Relaxed point defects in Si18C20N4Al5P (Pm)

Each is one defect in a periodic cell, named by the atoms that it adds and removes. Nearby atoms may have rearranged, and its site needn't be the most stable one. Unless it was free, the lattice is the bulk crystal's, which may come from another functional.

Si in place of one Al atom (Al39C160N32P8Si145, charge +1), relaxed in r2SCAN:
384
Lattice="10.6704 -12.3462 -0.0008 -10.6704 -12.3462 0.0008 -10.6613 0 -15.1179" pbc="T T T"
C -10.663 -21.606 -13.235
C -13.328 -20.063 -13.237
C -7.993 -20.066 -13.234
C -10.657 -18.519 -13.232
C -5.323 -18.52 -13.232
C -13.328 -16.974 -13.236
C -7.993 -16.976 -13.238
C -15.999 -15.431 -13.236
C -10.664 -15.432 -13.239
C -5.329 -15.433 -13.242
C -18.662 -13.889 -13.233
C -13.329 -13.888 -13.232
C -7.993 -13.891 -13.24
C -2.658 -13.89 -13.239
C -15.994 -12.346 -13.227
C -10.657 -12.346 -13.235
C -5.323 -12.346 -13.236
C 0.013 -12.346 -13.232
C -18.662 -10.803 -13.233
C -13.329 -10.804 -13.232
C -7.993 -10.802 -13.24
C -2.658 -10.802 -13.239
C -15.999 -9.261 -13.236
C -10.664 -9.261 -13.239
C -5.329 -9.259 -13.242
C -13.328 -7.718 -13.236
C -7.993 -7.717 -13.238
C -10.658 -6.173 -13.232
C -5.323 -6.172 -13.232
C -13.328 -4.629 -13.237
C -7.993 -4.626 -13.234
C -10.663 -3.086 -13.236
Si -8.887 -21.609 -12.632
Si -11.549 -20.062 -12.63
Si -6.214 -20.063 -12.63
Si -14.209 -18.519 -12.628
Si -8.874 -18.52 -12.628
Si -11.549 -16.975 -12.63
Si -6.214 -16.975 -12.631
Si -14.222 -15.433 -12.634
Si -8.887 -15.432 -12.635
Si -3.553 -15.433 -12.636
Si -16.884 -13.89 -12.628
Si -11.548 -13.889 -12.629
Si -6.214 -13.89 -12.632
Si -0.88 -13.889 -12.631
Si -19.545 -12.346 -12.629
Si -14.213 -12.346 -12.621
Si -8.873 -12.346 -12.63
Si -3.54 -12.346 -12.63
Si -16.884 -10.802 -12.628
Si -11.548 -10.803 -12.629
Si -6.214 -10.802 -12.632
Si -0.88 -10.803 -12.631
Si -14.222 -9.259 -12.634
Si -8.887 -9.26 -12.635
Si -3.553 -9.259 -12.636
Si -11.549 -7.717 -12.629
Si -6.214 -7.717 -12.631
Si -14.209 -6.173 -12.628
Si -8.874 -6.172 -12.628
Si -11.549 -4.63 -12.63
Si -6.214 -4.629 -12.63
Si -8.887 -3.083 -12.632
N -8.895 -21.615 -10.851
N -11.548 -20.063 -10.854
N -6.212 -20.064 -10.853
N -8.859 -18.522 -10.852
N -3.524 -18.519 -10.853
N -11.547 -16.975 -10.854
N -6.213 -16.975 -10.856
N -14.232 -15.434 -10.861
N -8.898 -15.433 -10.864
N -3.563 -15.433 -10.865
N -11.548 -13.889 -10.854
N -6.214 -13.89 -10.857
N -0.881 -13.889 -10.855
N -8.86 -12.346 -10.854
N -3.527 -12.346 -10.855
N -11.548 -10.803 -10.854
N -6.214 -10.802 -10.857
N -0.881 -10.803 -10.855
N -14.232 -9.258 -10.861
N -8.898 -9.259 -10.864
N -3.563 -9.259 -10.865
N -11.547 -7.716 -10.854
N -6.213 -7.717 -10.856
N -8.859 -6.17 -10.852
N -3.524 -6.173 -10.853
N -11.548 -4.629 -10.854
N -6.212 -4.628 -10.853
N -8.895 -3.077 -10.851
N -16.883 -13.89 -10.847
N -14.207 -12.346 -10.834
N 1.808 -12.346 -10.85
N -16.883 -10.802 -10.847
Al -7.992 -23.142 -10.152
Al -10.643 -18.519 -10.152
Al -5.307 -18.516 -10.153
Al -15.989 -12.346 -10.152
Al -10.641 -12.346 -10.151
Al -5.311 -12.346 -10.153
Al 0.018 -12.346 -10.156
Al -10.643 -6.172 -10.152
Al -5.307 -6.176 -10.153
Al -7.992 -1.55 -10.152
Al -5.334 -21.6 -10.147
Al -7.991 -20.078 -10.149
Al -13.326 -16.965 -10.146
Al -7.993 -16.962 -10.147
Al -2.658 -16.961 -10.147
Al -10.672 -15.433 -10.144
Al -5.34 -15.432 -10.146
Al -0.009 -15.432 -10.15
Al -13.324 -13.907 -10.149
Al -7.993 -13.903 -10.146
Al -2.663 -13.903 -10.147
Al -13.325 -10.785 -10.149
Al -7.993 -10.789 -10.146
Al -2.663 -10.789 -10.147
Al -10.672 -9.259 -10.144
Al -5.34 -9.26 -10.146
Al -0.009 -9.26 -10.15
Al -13.326 -7.727 -10.146
Al -7.993 -7.73 -10.147
Al -2.658 -7.731 -10.147
Al -7.991 -4.615 -10.15
Al -5.334 -3.092 -10.147
C -5.416 -21.609 -8.151
C -8.006 -20.216 -8.19
C -2.67 -20.18 -8.188
C -10.545 -18.526 -8.227
C -5.214 -18.521 -8.228
C -8.007 -16.867 -8.189
C -2.665 -16.857 -8.189
C -10.762 -15.431 -8.153
C -5.421 -15.434 -8.155
C -0.073 -15.424 -8.157
C -13.356 -13.993 -8.189
C -8.008 -14.009 -8.189
C -2.672 -14.005 -8.189
C 2.708 -13.928 -8.155
C -15.975 -12.346 -8.186
C -10.55 -12.346 -8.227
C -5.217 -12.346 -8.229
C 0.116 -12.346 -8.229
C 2.707 -10.765 -8.155
C -13.356 -10.699 -8.189
C -8.008 -10.683 -8.189
C -2.672 -10.687 -8.189
C -10.762 -9.261 -8.153
C -5.421 -9.258 -8.155
C -0.073 -9.268 -8.157
C -8.007 -7.826 -8.189
C -2.664 -7.836 -8.189
C -10.545 -6.166 -8.227
C -5.214 -6.172 -8.228
C -8.006 -4.476 -8.191
C -2.67 -4.512 -8.188
C -5.417 -3.083 -8.151
Si -4.445 -23.138 -7.565
P -7.122 -21.615 -7.581
Si -4.437 -20.056 -7.577
Al -7.082 -18.53 -7.574
Al -1.743 -18.517 -7.572
Si -9.778 -16.979 -7.578
Si -4.44 -16.974 -7.579
Si 0.894 -16.97 -7.576
P -12.483 -15.429 -7.595
P -7.142 -15.436 -7.596
P -1.804 -15.427 -7.597
Si -9.777 -13.89 -7.578
Si -4.445 -13.889 -7.579
Si 0.884 -13.877 -7.57
Al -12.412 -12.346 -7.569
Al -7.084 -12.346 -7.573
Al -1.758 -12.346 -7.572
Si 3.591 -12.346 -7.561
Si -9.777 -10.802 -7.578
Si -4.445 -10.804 -7.579
Si 0.883 -10.815 -7.57
P -12.483 -9.263 -7.595
P -7.142 -9.257 -7.596
P -1.804 -9.265 -7.597
Si -9.778 -7.713 -7.578
Si -4.44 -7.718 -7.579
Si 0.894 -7.722 -7.576
Al -7.082 -6.162 -7.574
Al -1.743 -6.175 -7.572
Si -4.437 -4.636 -7.577
P -7.122 -3.078 -7.581
Si -4.445 -1.555 -7.565
C -4.446 -23.151 -5.671
C -1.785 -21.606 -5.738
C -4.446 -20.061 -5.673
C -9.783 -16.979 -5.673
C -4.447 -16.978 -5.674
C 0.889 -16.975 -5.674
C -7.119 -15.434 -5.738
C -1.782 -15.43 -5.738
C 3.555 -15.427 -5.735
C -9.783 -13.889 -5.673
C -4.448 -13.888 -5.674
C 0.889 -13.888 -5.675
C 3.559 -12.346 -5.674
C -9.783 -10.803 -5.673
C -4.448 -10.804 -5.674
C 0.889 -10.805 -5.675
C -7.119 -9.258 -5.738
C -1.782 -9.262 -5.739
C 3.555 -9.265 -5.736
C -9.783 -7.713 -5.673
C -4.447 -7.714 -5.675
C 0.889 -7.718 -5.674
C -4.446 -4.631 -5.674
C -1.785 -3.086 -5.738
C -4.446 -1.541 -5.671
C -7.115 -18.523 -5.595
C -1.779 -18.518 -5.592
C -12.449 -12.346 -5.591
C -7.116 -12.346 -5.592
C -1.78 -12.346 -5.593
C -7.115 -6.169 -5.595
C -1.779 -6.174 -5.592
Si -3.566 -21.601 -5.063
Si -6.223 -20.043 -5.056
Si -0.89 -20.045 -5.059
Si -6.227 -16.991 -5.061
Si -0.892 -16.99 -5.059
Si -8.905 -15.433 -5.067
Si -3.572 -15.432 -5.067
Si 1.763 -15.436 -5.064
Si -11.56 -13.875 -5.058
Si -6.228 -13.874 -5.06
Si -0.896 -13.874 -5.056
Si 4.453 -13.883 -5.06
Si 1.774 -12.346 -5.055
Si -11.56 -10.817 -5.058
Si -6.228 -10.818 -5.06
Si -0.896 -10.818 -5.057
Si 4.453 -10.809 -5.061
Si -8.905 -9.259 -5.067
Si -3.572 -9.26 -5.067
Si 1.763 -9.257 -5.064
Si -6.227 -7.701 -5.061
Si -0.892 -7.702 -5.059
Si -6.223 -4.649 -5.057
Si -0.89 -4.647 -5.059
Si -3.566 -3.091 -5.063
Si -8.884 -18.52 -5.048
Si -3.548 -18.517 -5.047
Si -14.212 -12.346 -5.043
Si -8.885 -12.346 -5.048
Si -3.552 -12.346 -5.048
Si -8.884 -6.172 -5.048
Si -3.548 -6.175 -5.047
C -3.55 -21.607 -3.157
C -8.884 -15.433 -3.158
C -3.55 -15.433 -3.157
C 1.785 -15.434 -3.16
C 4.441 -13.894 -3.16
C 1.774 -12.346 -3.152
C 4.441 -10.798 -3.16
C -8.884 -9.259 -3.157
C -3.55 -9.259 -3.157
C 1.785 -9.259 -3.16
C -3.55 -3.086 -3.157
C -0.89 -23.135 -3.149
C -0.891 -20.076 -3.148
C -3.572 -18.521 -3.138
C 1.764 -18.52 -3.14
C -6.226 -16.963 -3.149
C -0.892 -16.963 -3.149
C 4.444 -16.961 -3.15
C -6.225 -13.903 -3.148
C -0.889 -13.903 -3.148
C -8.906 -12.346 -3.138
C -3.57 -12.346 -3.137
C 7.102 -12.346 -3.14
C -6.225 -10.789 -3.148
C -0.889 -10.79 -3.149
C -6.226 -7.729 -3.149
C -0.891 -7.73 -3.148
C 4.444 -7.732 -3.15
C -3.572 -6.172 -3.138
C 1.764 -6.173 -3.14
C -0.891 -4.616 -3.148
C -0.89 -1.557 -3.149
Si -7.118 -18.518 -2.552
Si -1.783 -18.52 -2.552
Si -12.448 -12.346 -2.552
Si -7.117 -12.346 -2.554
Si -1.782 -12.346 -2.551
Si -7.118 -6.174 -2.552
Si -1.783 -6.172 -2.552
Si -1.775 -21.606 -2.534
Si -4.448 -20.065 -2.539
Si 0.888 -20.067 -2.541
Si -4.448 -16.974 -2.54
Si 0.885 -16.976 -2.541
Si -7.112 -15.432 -2.535
Si -1.779 -15.433 -2.534
Si 3.556 -15.433 -2.538
Si -9.781 -13.892 -2.54
Si -4.448 -13.892 -2.54
Si 0.888 -13.894 -2.544
Si 6.225 -13.891 -2.543
Si 3.553 -12.346 -2.546
Si -9.781 -10.8 -2.54
Si -4.448 -10.8 -2.54
Si 0.888 -10.798 -2.544
Si 6.225 -10.802 -2.543
Si -7.112 -9.26 -2.535
Si -1.779 -9.259 -2.533
Si 3.556 -9.259 -2.538
Si -4.448 -7.719 -2.54
Si 0.885 -7.716 -2.541
Si -4.448 -4.627 -2.539
Si 0.888 -4.626 -2.541
Si -1.775 -3.086 -2.534
C -1.781 -21.606 -0.633
C 0.888 -20.066 -0.635
C -1.777 -18.52 -0.64
C 3.557 -18.52 -0.641
C -4.447 -16.974 -0.634
C 0.888 -16.974 -0.637
C -7.116 -15.432 -0.632
C -1.781 -15.433 -0.632
C 3.554 -15.432 -0.638
C -4.446 -13.892 -0.633
C 0.889 -13.891 -0.64
C 6.223 -13.891 -0.64
C -7.112 -12.346 -0.639
C -1.777 -12.346 -0.639
C 3.558 -12.346 -0.643
C 8.894 -12.346 -0.642
C -9.781 -10.801 -0.634
C -4.446 -10.801 -0.633
C 0.889 -10.801 -0.64
C 6.223 -10.801 -0.64
C -7.116 -9.26 -0.632
C -1.781 -9.26 -0.632
C 3.554 -9.261 -0.638
C -4.447 -7.719 -0.634
C 0.888 -7.719 -0.637
C 6.223 -7.719 -0.636
C -1.777 -6.173 -0.64
C 3.557 -6.173 -0.641
C -4.447 -4.628 -0.635
C 0.888 -4.627 -0.635
C -1.781 -3.087 -0.633
C 0.889 -1.546 -0.635
Si -0.001 -21.606 -0.025
Si -2.667 -20.062 -0.027
Si 2.668 -20.063 -0.028
Si -5.335 -18.519 -0.027
Si 0.001 -18.52 -0.028
Si -2.667 -16.977 -0.027
Si 2.667 -16.978 -0.029
Si -5.337 -15.433 -0.026
Si -0.002 -15.433 -0.027
Si 5.333 -15.432 -0.029
Si -8.002 -13.889 -0.028
Si -2.667 -13.888 -0.026
Si 2.668 -13.889 -0.029
Si 8.004 -13.889 -0.029
Si -10.668 -12.346 -0.028
Si -5.334 -12.346 -0.027
Si 0.002 -12.346 -0.03
Si 5.337 -12.346 -0.029
Si -8.002 -10.804 -0.028
Si -2.667 -10.804 -0.026
Si 2.668 -10.803 -0.029
Si 8.004 -10.804 -0.029
Si -5.337 -9.26 -0.026
Si -0.002 -9.259 -0.027
Si 5.333 -9.26 -0.029
Si -2.667 -7.715 -0.027
Si 2.667 -7.715 -0.029
Si -5.335 -6.173 -0.027
Si 0.001 -6.173 -0.028
Si -2.667 -4.63 -0.027
Si 2.668 -4.629 -0.028
Si -0.001 -3.086 -0.025

Al in place of one Si atom (Al41C160N32P8Si143, charge -1), relaxed in r2SCAN:
384
Lattice="10.6704 -12.3462 -0.0008 -10.6704 -12.3462 0.0008 -10.6613 0 -15.1179" pbc="T T T"
C -10.75 -21.606 -13.263
C -7.949 -19.989 -13.263
C -18.62 -10.877 -13.262
C -10.657 -18.52 -13.23
C -5.305 -18.508 -13.232
C -13.328 -16.978 -13.237
C -7.991 -16.955 -13.236
C -15.997 -15.438 -13.239
C -10.662 -15.433 -13.238
C -5.326 -15.427 -13.239
C -13.322 -13.895 -13.237
C -7.994 -13.884 -13.237
C -2.658 -13.888 -13.238
C -15.976 -12.358 -13.231
C -10.658 -12.347 -13.231
C -5.329 -12.346 -13.233
C 0.013 -12.345 -13.231
C -13.328 -10.804 -13.236
C -7.996 -10.801 -13.236
C -2.676 -10.811 -13.237
C -15.999 -9.26 -13.235
C -10.665 -9.26 -13.237
C -5.335 -9.26 -13.239
C -13.328 -7.715 -13.236
C -7.996 -7.718 -13.236
C -2.675 -7.709 -13.237
C -10.658 -6.173 -13.231
C -5.329 -6.173 -13.233
C -13.322 -4.624 -13.237
C -7.994 -4.635 -13.237
C -10.662 -3.086 -13.238
C -7.991 -1.564 -13.236
Al -8.887 -21.606 -12.628
Si -11.557 -20.076 -12.636
Si -6.221 -20.049 -12.636
Si -14.215 -18.52 -12.628
Si -8.859 -18.519 -12.634
Si -11.546 -16.982 -12.629
Si -6.212 -16.973 -12.632
Si -14.22 -15.437 -12.634
Si -8.885 -15.429 -12.635
Si -3.55 -15.429 -12.635
Si -16.882 -13.893 -12.631
Si -11.548 -13.894 -12.629
Si -6.216 -13.888 -12.629
Si -0.875 -13.883 -12.63
Si -14.206 -12.352 -12.628
Si -19.529 -12.346 -12.634
Si -8.875 -12.345 -12.627
Si -3.545 -12.345 -12.628
Si -16.891 -10.816 -12.635
Si -11.552 -10.803 -12.628
Si -6.217 -10.802 -12.629
Si -0.887 -10.79 -12.637
Si -14.229 -9.26 -12.634
Si -8.889 -9.26 -12.633
Si -3.555 -9.26 -12.637
Si -11.552 -7.716 -12.628
Si -6.217 -7.717 -12.629
Si -14.205 -6.167 -12.628
Si -8.875 -6.174 -12.627
Si -11.548 -4.625 -12.629
Si -6.216 -4.631 -12.629
Si -8.885 -3.091 -12.635
N -11.556 -20.063 -10.855
N -6.212 -20.058 -10.855
N -8.858 -18.515 -10.853
N -3.523 -18.517 -10.853
N -11.549 -16.975 -10.853
N -6.212 -16.973 -10.855
N -14.233 -15.434 -10.862
N -8.897 -15.43 -10.862
N -3.562 -15.431 -10.862
N -16.882 -13.893 -10.855
N -11.548 -13.891 -10.854
N -6.215 -13.889 -10.854
N -0.878 -13.89 -10.854
N 1.812 -12.35 -10.853
N -14.193 -12.348 -10.852
N -8.861 -12.345 -10.851
N -3.529 -12.347 -10.852
N -16.883 -10.807 -10.854
N -11.548 -10.802 -10.853
N -6.216 -10.802 -10.853
N -0.885 -10.803 -10.856
N -14.232 -9.259 -10.862
N -8.899 -9.259 -10.861
N -3.566 -9.26 -10.863
N -11.548 -7.717 -10.853
N -6.216 -7.718 -10.853
N -8.861 -6.174 -10.851
N -3.529 -6.172 -10.852
N -11.548 -4.628 -10.854
N -6.215 -4.63 -10.854
N -8.897 -3.089 -10.862
N -8.903 -21.606 -10.762
Al -5.348 -21.606 -10.154
Al -10.64 -18.528 -10.159
Al -5.313 -18.522 -10.154
Al -15.983 -12.343 -10.153
Al -10.645 -12.347 -10.15
Al -5.309 -12.346 -10.15
Al 0.03 -12.338 -10.16
Al -10.645 -6.172 -10.15
Al -5.309 -6.173 -10.15
Al -8.003 -23.122 -10.138
Al -8.003 -20.089 -10.138
Al -13.327 -16.965 -10.146
Al -7.994 -16.967 -10.148
Al -2.659 -16.961 -10.145
Al -10.673 -15.436 -10.145
Al -5.339 -15.434 -10.145
Al -0.002 -15.429 -10.146
Al -13.329 -13.904 -10.144
Al -7.994 -13.904 -10.144
Al -2.656 -13.9 -10.147
Al -13.332 -10.789 -10.146
Al -7.994 -10.789 -10.143
Al -2.654 -10.788 -10.148
Al -10.675 -9.259 -10.143
Al -5.337 -9.259 -10.144
Al 0.007 -9.26 -10.142
Al -13.332 -7.73 -10.146
Al -7.994 -7.73 -10.143
Al -2.654 -7.732 -10.148
Al -7.994 -4.615 -10.144
Al -5.339 -3.086 -10.145
Al -7.994 -1.552 -10.148
C -5.419 -21.606 -8.155
C -7.999 -20.173 -8.17
C -2.669 -20.179 -8.188
C -10.549 -18.52 -8.228
C -5.213 -18.518 -8.227
C -8.004 -16.86 -8.187
C -2.67 -16.859 -8.187
C -10.756 -15.432 -8.154
C -5.42 -15.432 -8.154
C -0.085 -15.433 -8.154
C -13.34 -14.006 -8.187
C -8.006 -14.006 -8.186
C -2.67 -14.006 -8.188
C 2.666 -14.006 -8.188
C -15.883 -12.347 -8.227
C -10.55 -12.346 -8.226
C -5.216 -12.346 -8.226
C 0.121 -12.346 -8.229
C -13.339 -10.686 -8.188
C -8.006 -10.686 -8.186
C -2.672 -10.687 -8.186
C 2.672 -10.692 -8.17
C -10.754 -9.26 -8.153
C -5.421 -9.26 -8.152
C -8.006 -7.833 -8.186
C -2.672 -7.833 -8.186
C -10.55 -6.174 -8.226
C -5.216 -6.173 -8.226
C -8.006 -4.514 -8.186
C -2.67 -4.513 -8.188
C -5.42 -3.087 -8.154
C -0.092 -9.26 -8.144
Si -4.442 -23.149 -7.581
P -7.141 -21.606 -7.592
Si -4.442 -20.063 -7.581
Al -7.081 -18.521 -7.569
Al -1.747 -18.52 -7.572
Si -9.776 -16.979 -7.581
Si -4.442 -16.977 -7.579
Si 0.893 -16.976 -7.578
P -12.476 -15.433 -7.596
P -7.141 -15.434 -7.596
P -1.806 -15.433 -7.597
Si -9.777 -13.889 -7.577
Si -4.441 -13.889 -7.579
Si 0.894 -13.887 -7.581
Al -12.418 -12.346 -7.571
Al -7.082 -12.346 -7.57
Al -1.745 -12.345 -7.575
Al 3.59 -12.345 -7.57
Si -9.776 -10.804 -7.575
Si -4.44 -10.803 -7.577
Si 0.896 -10.802 -7.579
P -12.476 -9.26 -7.595
P -7.141 -9.26 -7.593
P -1.806 -9.26 -7.593
Si -9.776 -7.715 -7.575
Si -4.44 -7.716 -7.577
Si 0.896 -7.717 -7.579
Al -7.082 -6.173 -7.57
Al -1.744 -6.174 -7.575
Si -4.441 -4.63 -7.579
P -7.141 -3.086 -7.596
Si -4.441 -1.542 -7.579
C -4.448 -23.15 -5.674
C -1.783 -21.606 -5.737
C -4.447 -20.061 -5.674
C -9.783 -16.977 -5.673
C -4.447 -16.978 -5.673
C 0.888 -16.978 -5.673
C -7.119 -15.433 -5.737
C -1.783 -15.433 -5.737
C 3.552 -15.432 -5.738
C -9.782 -13.888 -5.672
C -4.447 -13.889 -5.674
C 0.888 -13.888 -5.674
C -9.782 -10.804 -5.671
C -4.448 -10.804 -5.672
C 0.888 -10.804 -5.67
C -7.118 -9.26 -5.735
C -1.785 -9.26 -5.732
C 3.553 -9.26 -5.731
C -9.782 -7.715 -5.671
C -4.448 -7.715 -5.672
C 0.888 -7.715 -5.67
C -4.447 -4.631 -5.674
C -1.783 -3.086 -5.737
C -4.447 -1.542 -5.673
C -7.115 -18.518 -5.587
C -1.779 -18.52 -5.592
C -12.45 -12.346 -5.591
C -7.115 -12.346 -5.591
C -1.78 -12.346 -5.592
C 3.556 -12.347 -5.588
C -7.115 -6.173 -5.591
C -1.78 -6.173 -5.592
Si -3.571 -21.606 -5.068
Si -6.227 -20.047 -5.058
Si -0.89 -20.047 -5.056
Si -6.226 -16.992 -5.058
Si -0.891 -16.992 -5.058
Si -8.906 -15.433 -5.066
Si -3.57 -15.433 -5.068
Si 1.765 -15.433 -5.067
Si -11.562 -13.874 -5.057
Si -6.226 -13.875 -5.059
Si -0.891 -13.874 -5.06
Si 4.444 -13.874 -5.059
Si -11.561 -10.818 -5.055
Si -6.227 -10.819 -5.055
Si -0.891 -10.819 -5.058
Si 4.444 -10.818 -5.059
Si -8.905 -9.26 -5.061
Si -3.57 -9.26 -5.065
Si 1.765 -9.26 -5.065
Si -6.226 -7.701 -5.055
Si -0.891 -7.701 -5.058
Si -6.226 -4.644 -5.059
Si -0.891 -4.645 -5.06
Si -3.57 -3.086 -5.068
Si -8.885 -18.519 -5.047
Si -3.549 -18.52 -5.049
Si -14.22 -12.345 -5.048
Si -8.885 -12.346 -5.044
Si -3.55 -12.347 -5.048
Si 1.785 -12.346 -5.048
Si -8.885 -6.173 -5.044
Si -3.55 -6.173 -5.048
C -3.554 -21.606 -3.161
C 4.447 -16.958 -3.152
C -8.884 -15.434 -3.156
C -3.549 -15.435 -3.158
C 1.786 -15.432 -3.157
C -6.224 -13.907 -3.151
C -8.885 -9.26 -3.154
C -3.551 -9.26 -3.155
C 1.784 -9.26 -3.154
C -3.549 -3.085 -3.158
C -0.89 -23.136 -3.147
C -0.89 -20.076 -3.147
C -3.571 -18.521 -3.138
C 1.765 -18.519 -3.137
C -6.225 -16.964 -3.147
C -0.89 -16.963 -3.147
C -0.89 -13.903 -3.148
C 4.445 -13.901 -3.148
C -8.906 -12.347 -3.136
C -3.571 -12.347 -3.137
C 1.763 -12.346 -3.137
C 7.099 -12.345 -3.139
C -6.225 -10.79 -3.146
C -0.892 -10.79 -3.146
C 4.443 -10.789 -3.147
C -6.225 -7.729 -3.146
C -0.892 -7.73 -3.146
C 4.443 -7.73 -3.147
C -3.571 -6.172 -3.137
C 1.763 -6.173 -3.137
C -0.89 -4.616 -3.148
C -0.89 -1.556 -3.147
Si -7.118 -18.52 -2.552
Si -1.782 -18.521 -2.55
Si -7.114 -12.35 -2.552
Si -1.783 -12.347 -2.552
Si 3.553 -12.346 -2.553
Si -7.115 -6.169 -2.552
Si -1.783 -6.173 -2.552
Si -1.782 -21.606 -2.535
Si -4.45 -20.066 -2.54
Si 0.888 -20.066 -2.531
Si -4.447 -16.975 -2.54
Si 0.888 -16.974 -2.537
Si -7.111 -15.435 -2.533
Si -1.777 -15.434 -2.534
Si 3.559 -15.431 -2.534
Si -9.782 -13.892 -2.537
Si -4.447 -13.894 -2.54
Si 0.887 -13.892 -2.54
Si 6.223 -13.891 -2.541
Si -12.452 -12.345 -2.55
Si -9.782 -10.799 -2.53
Si -4.449 -10.801 -2.537
Si 0.886 -10.801 -2.539
Si 6.22 -10.8 -2.541
Si -7.113 -9.26 -2.524
Si -1.779 -9.26 -2.532
Si 3.556 -9.26 -2.533
Si -4.449 -7.719 -2.537
Si 0.886 -7.719 -2.539
Si -4.447 -4.625 -2.54
Si 0.887 -4.627 -2.54
Si -1.777 -3.086 -2.534
C 3.563 -18.51 -0.653
C -7.107 -12.355 -0.652
C -1.791 -21.606 -0.646
C 0.89 -20.066 -0.632
C -1.776 -18.522 -0.64
C -4.446 -16.978 -0.635
C 0.89 -16.974 -0.634
C -7.115 -15.437 -0.633
C -1.78 -15.436 -0.633
C 3.556 -15.429 -0.634
C -4.445 -13.897 -0.636
C 0.888 -13.892 -0.634
C 6.225 -13.888 -0.636
C -1.778 -12.348 -0.639
C 3.556 -12.344 -0.641
C 8.894 -12.344 -0.641
C -9.781 -10.799 -0.631
C -4.448 -10.802 -0.633
C 0.886 -10.801 -0.633
C 6.22 -10.8 -0.637
C -7.118 -9.26 -0.63
C -1.784 -9.26 -0.631
C 3.55 -9.26 -0.632
C -4.448 -7.718 -0.633
C 0.886 -7.719 -0.633
C 6.22 -7.72 -0.637
C -1.778 -6.172 -0.64
C 3.556 -6.175 -0.641
C -4.445 -4.623 -0.636
C 0.888 -4.628 -0.634
C -1.78 -3.084 -0.633
C 0.89 -1.545 -0.634
Si -0.013 -21.606 -0.009
Si -2.67 -20.065 -0.025
Si 2.674 -20.052 -0.011
Si -5.336 -18.522 -0.027
Si 0.005 -18.525 -0.021
Si -2.665 -16.981 -0.027
Si 2.672 -16.976 -0.025
Si -5.335 -15.437 -0.025
Si 0 -15.436 -0.025
Si 5.335 -15.429 -0.026
Si -7.999 -13.89 -0.024
Si -2.666 -13.893 -0.027
Si 2.668 -13.888 -0.027
Si 8.005 -13.885 -0.027
Si -5.334 -12.351 -0.025
Si -10.665 -12.341 -0.02
Si 0 -12.348 -0.026
Si 5.335 -12.344 -0.028
Si -7.996 -10.814 -0.01
Si -2.671 -10.805 -0.026
Si 2.665 -10.804 -0.027
Si 8.001 -10.801 -0.026
Si -5.343 -9.26 -0.018
Si -0.005 -9.26 -0.024
Si 5.33 -9.26 -0.026
Si -2.671 -7.715 -0.026
Si 2.665 -7.716 -0.027
Si -5.334 -6.169 -0.025
Si 0 -6.172 -0.026
Si -2.666 -4.627 -0.027
Si 2.668 -4.632 -0.027
Si 0 -3.084 -0.025
